Relaxed surfaces of MoC (P-6m2)

Miller indices refer to the conventional cell with roughly a = 2.9 Å, c = 2.8 Å. A slab's termination, or an adsorbate's site, needn't be the most stable one. Unless it was free, the lattice is the bulk crystal's, which may come from another functional.

A (10-10) slab (6 C and 6 Mo atoms), relaxed in LDA with the first 4 atoms held:
12
Lattice="2.7912 0 0 0 2.8771 0 0 0 27.8686" pbc="T T F"
Mo 0 0 12.273
C 1.396 1.439 13.104
Mo 0 1.439 14.765
C 1.396 0 15.595
Mo 0 0 7.355
C 1.396 1.439 8.116
Mo 0 1.439 9.783
C 1.396 0 10.615
Mo 0 0 17.257
C 1.396 1.439 18.063
Mo 0 1.439 19.759
C 1.396 0 20.335

A (30-31) slab (15 C and 15 Mo atoms), relaxed in LDA with the first 12 atoms held:
30
Lattice="2.8771 0 0 1.4385 8.7365 0 0 0 26.1226" pbc="T T F"
C 2.877 0.39 10.872
Mo 1.439 4.64 11.27
C 2.877 3.066 11.668
Mo 1.439 7.315 12.066
C 2.877 5.741 12.464
Mo 2.877 1.254 12.862
C 2.877 8.416 13.26
Mo 2.877 3.929 13.658
C 1.439 2.355 14.056
Mo 2.877 6.605 14.454
C 1.439 5.03 14.852
Mo 1.439 0.544 15.25
Mo 1.438 8.589 7.4
C 2.877 7.19 7.8
Mo 2.877 2.592 8.145
C 1.438 1.066 8.492
Mo 2.877 5.369 8.86
C 1.438 3.783 9.203
Mo 2.877 8.019 9.71
C 1.438 6.406 10.086
Mo 1.439 1.97 10.464
C 1.439 7.711 15.639
Mo 1.438 3.242 16.009
C 2.877 1.664 16.424
Mo 1.439 5.879 16.881
C 2.877 4.268 17.225
Mo 1.439 8.576 17.635
C 2.877 7.086 17.755
Mo 2.877 2.51 18.335
C 1.438 1.161 18.583

A (10-11) slab (8 C and 8 Mo atoms), relaxed in LDA with the first 6 atoms held:
16
Lattice="2.8771 0 0 1.4385 3.7415 0 0 0 27.9012" pbc="T T F"
Mo 2.877 2.082 11.317
C 1.439 2.57 12.866
Mo 1.439 0.423 13.176
C 2.877 0.911 14.725
Mo 1.439 2.505 15.035
C 2.877 2.993 16.584
C 2.877 0.175 7.37
Mo 1.439 1.634 7.601
C 2.877 2.125 9.159
Mo 2.877 0.002 9.444
C 1.439 0.502 11.005
Mo 2.877 0.844 16.894
C 1.439 1.34 18.464
Mo 2.877 2.942 18.75
C 1.439 3.453 20.292
Mo 1.439 1.266 20.525

A (20-21) slab (14 C and 14 Mo atoms), relaxed in LDA with the first 12 atoms held:
28
Lattice="2.8771 0 0 1.4385 6.1133 0 0 0 29.5588" pbc="T T F"
Mo 1.439 4.082 11.841
C 2.877 2.469 12.03
Mo 2.877 0.518 12.978
C 2.877 5.018 13.168
Mo 2.877 3.067 14.116
C 1.439 1.454 14.305
Mo 2.877 5.616 15.253
C 1.439 4.003 15.443
Mo 1.439 2.051 16.391
C 2.877 0.438 16.581
Mo 1.439 4.6 17.529
C 2.877 2.987 17.718
Mo 1.438 5.961 7.366
C 2.877 4.509 7.588
Mo 2.877 2.554 8.415
C 1.438 0.941 8.564
Mo 2.877 5.104 9.585
C 1.438 3.453 9.755
Mo 1.438 1.538 10.688
C 1.438 6.045 10.893
Mo 2.877 1.029 18.682
C 2.877 5.542 18.882
Mo 2.877 3.606 19.779
C 1.439 1.979 19.985
Mo 2.877 6.11 20.98
C 1.439 4.489 21.122
C 2.877 1.18 22.035
Mo 1.439 2.573 21.978

A (11-20) slab (11 C and 11 Mo atoms), relaxed in LDA:
22
Lattice="2.7912 0 0 0 4.9832 0 0 0 28.9653" pbc="T T F"
Mo 0 2.417 7.381
C 1.396 0.975 7.468
C 1.396 3.331 8.731
Mo 0 4.983 8.729
C 1.396 0.824 10.172
Mo 0 2.486 10.17
C 1.396 3.311 11.61
Mo 0 4.97 11.601
C 1.396 0.816 13.043
Mo 0 2.478 13.042
C 1.396 3.308 14.483
Mo 0 4.968 14.483
C 1.396 0.816 15.923
Mo 0 2.478 15.923
C 1.396 3.311 17.355
Mo 0 4.97 17.364
C 1.396 0.824 18.793
Mo 0 2.486 18.795
C 1.396 3.331 20.234
Mo 0 4.983 20.236
C 1.396 0.975 21.497
Mo 0 2.417 21.585

A (21-30) slab (15 C and 15 Mo atoms), relaxed in LDA with the first 10 atoms held:
30
Lattice="2.7912 0 0 0 7.612 0 0 0 28.0783" pbc="T T F"
Mo 0 5.981 11.999
C 1.396 4.35 12.313
Mo 0 1.087 12.94
C 1.396 7.068 13.254
Mo 0 3.806 13.882
C 1.396 2.175 14.196
Mo 0 6.525 14.824
C 1.396 4.893 15.138
Mo 0 1.631 15.766
C 1.396 0 16.08
Mo 0 0.018 7.393
C 1.396 6.235 7.764
Mo 0 2.683 8.295
C 1.396 1.148 8.601
Mo 0 5.46 9.15
C 1.396 3.807 9.465
Mo 0 0.553 10.135
C 1.396 6.524 10.433
Mo 0 3.265 11.053
C 1.396 1.642 11.382
Mo 0 4.356 16.708
C 1.396 2.72 17.014
Mo 0 7.078 17.648
C 1.396 5.448 17.95
Mo 0 2.197 18.6
C 1.396 0.553 18.898
Mo 0 4.896 19.525
C 1.396 3.351 19.621
Mo 0 7.539 20.407
C 1.396 6.121 20.568

A (10-10) slab (24 C and 24 Mo atoms), relaxed in LDA with the first 20 atoms held:
48
Lattice="5.5825 0 0 2.7912 5.7541 0 0 0 29.5296" pbc="T T F"
C 1.396 0 12.273
C 4.187 0 12.273
C 1.396 2.877 12.273
C 4.187 2.877 12.273
Mo 0 0 13.934
Mo 2.791 0 13.934
Mo 2.791 2.877 13.934
Mo 5.582 2.877 13.934
C 1.396 1.439 14.765
C 4.187 1.439 14.765
C 4.187 4.316 14.765
C 6.978 4.316 14.765
Mo 2.791 1.439 16.426
Mo 5.582 1.439 16.426
Mo 2.791 4.316 16.426
Mo 5.582 4.316 16.426
C 1.396 0 17.256
C 4.187 0 17.256
C 1.396 2.877 17.256
C 4.187 2.877 17.256
C 4.187 4.316 8.269
Mo 2.785 2.889 9.019
Mo 5.588 2.889 9.019
Mo 2.785 5.742 9.02
Mo 5.588 5.742 9.02
C 1.396 1.398 9.73
C 4.187 1.479 9.73
C 4.187 4.315 9.837
C 6.978 4.315 9.778
Mo 2.791 1.438 11.431
Mo 5.582 1.438 11.431
Mo 2.782 4.316 11.448
Mo 5.592 4.316 11.448
Mo 0 0 18.911
Mo 2.791 0 18.911
Mo 2.789 2.877 18.916
Mo 5.584 2.877 18.916
C 4.187 1.428 19.722
C 4.187 4.326 19.722
C 1.396 1.442 19.763
C 6.978 4.312 19.764
Mo 2.828 1.421 21.391
Mo 5.545 1.421 21.391
Mo 2.828 4.333 21.391
Mo 5.545 4.333 21.391
C 4.187 0.01 21.969
C 4.187 2.877 21.983
C 4.187 5.744 21.969
